Relaxed point defects in InLiMg14S16 (I4/mmm)

Each is one defect in a periodic cell, named by the atoms that it adds and removes. Nearby atoms may have rearranged, and its site needn't be the most stable one. Unless it was free, the lattice is the bulk crystal's, which may come from another functional.

Mg in place of one In atom (In3Li4Mg57S64, charge -1), relaxed in r2SCAN:
128
Lattice="0 -10.4441 10.4266 10.4441 0 10.4266 -10.4441 0 10.4266" pbc="T T T"
Mg 0 0 0
Mg 0.001 -2.579 2.62
Mg -2.581 0.001 2.621
S 0 0.001 2.561
Mg 2.58 -0.001 2.62
Li 0 0 5.142
Mg 0.001 -5.222 5.213
S 0.002 -2.663 5.213
Mg -2.562 -2.561 5.211
Mg 2.566 -2.565 5.21
S 2.663 -0.001 5.213
Mg 5.222 -0.002 5.213
S 0.001 -5.226 7.816
S -2.613 -2.613 7.819
Mg 0 -2.626 7.78
S 2.613 -2.614 7.818
Mg -2.626 0 7.781
Mg 2.627 0 7.78
S 5.227 0 7.817
Mg -2.595 -5.226 7.865
Mg 2.596 -5.227 7.865
Mg -5.226 -2.593 7.866
Mg 5.226 -2.595 7.865
S 0.001 0 7.854
Mg -2.622 -7.821 10.427
S -0.001 -7.841 10.427
Mg 2.622 -7.821 10.426
Mg 0 -5.278 10.426
Li -5.222 -5.222 10.428
S -2.568 -5.226 10.428
S 2.568 -5.225 10.426
Li 5.222 -5.222 10.426
Mg -2.657 -2.656 10.427
Mg 2.655 -2.654 10.426
Mg -7.822 -2.621 10.427
S -5.226 -2.568 10.429
S -0.003 -2.627 10.426
S 5.226 -2.568 10.426
Mg 7.822 -2.621 10.426
S -7.841 0 10.427
Mg -5.278 0 10.427
S -2.627 -0.002 10.428
In 0 0 10.426
Mg 5.278 0 10.427
Mg -0.001 -7.863 13.047
S -2.616 -7.828 13.039
S 2.615 -7.829 13.038
Mg -2.596 -5.226 12.989
S -0.001 -5.225 13.036
Mg 2.595 -5.226 12.988
S -7.828 -2.616 13.039
Mg -5.226 -2.596 12.99
S -2.614 -2.613 13.035
S 2.613 -2.613 13.034
Mg 5.226 -2.594 12.988
S 7.829 -2.615 13.038
S -5.227 -0.001 13.037
S -5.221 -5.221 13.073
S 5.223 -5.221 13.071
Mg -0.001 -2.625 13.073
Mg -2.627 -0.001 13.074
Mg 2.626 0.001 13.073
Mg -5.222 -10.443 15.64
S -2.663 -10.441 15.641
Mg -2.566 -7.878 15.637
Mg 2.562 -7.881 15.637
S -5.225 -7.839 15.64
S -0.002 -7.781 15.641
S 5.219 -7.841 15.64
S -7.839 -5.224 15.641
In -5.222 -5.222 15.641
S -2.606 -5.218 15.64
Mg -0.002 -5.222 15.64
S 2.603 -5.224 15.64
In 5.222 -5.222 15.639
S 7.84 -5.218 15.639
S 0 -2.663 15.64
S -5.219 -2.606 15.641
Mg -2.563 -2.562 15.643
Mg 2.565 -2.564 15.642
S 5.225 -2.604 15.64
S 2.663 0.001 15.64
Li 0 0 15.711
S -5.226 -10.442 18.243
S -7.83 -7.829 18.241
S -2.614 -7.83 18.245
Mg -0.001 -7.818 18.207
S 2.613 -7.832 18.246
S 7.828 -7.828 18.241
S -5.223 -5.221 18.208
S -0.001 -5.217 18.243
S 5.222 -5.221 18.208
S -2.616 -2.615 18.241
Mg 0 -2.58 18.234
S 2.615 -2.616 18.241
Mg -2.58 0 18.234
Mg 2.581 0 18.234
Mg -5.227 -7.847 18.291
Mg 5.226 -7.848 18.292
Mg -2.596 -5.217 18.291
Mg 2.595 -5.219 18.293
S 0 0.001 18.292
S 2.626 -10.44 20.853
S 7.84 -10.443 20.854
S -5.225 -7.876 20.852
S 5.226 -7.876 20.854
Mg -2.655 -7.788 20.853
S 0.003 -7.818 20.854
Mg 2.657 -7.787 20.854
S -2.568 -5.218 20.852
Mg 0 -5.166 20.853
S 2.568 -5.217 20.855
S 0.001 -2.604 20.853
S -0.001 -10.443 23.425
Mg -5.227 -7.849 23.414
Mg 5.226 -7.848 23.416
Mg -2.594 -5.218 23.414
Mg 2.597 -5.218 23.417
S 5.226 -10.442 23.463
S -2.613 -7.831 23.461
Mg 0 -7.817 23.501
S 2.613 -7.831 23.461
S 0.002 -5.216 23.463
S -2.664 -10.443 26.068
Mg -2.564 -7.879 26.069
Mg 2.563 -7.88 26.07
S 0 -7.781 26.068
Mg -0.001 -7.863 28.661
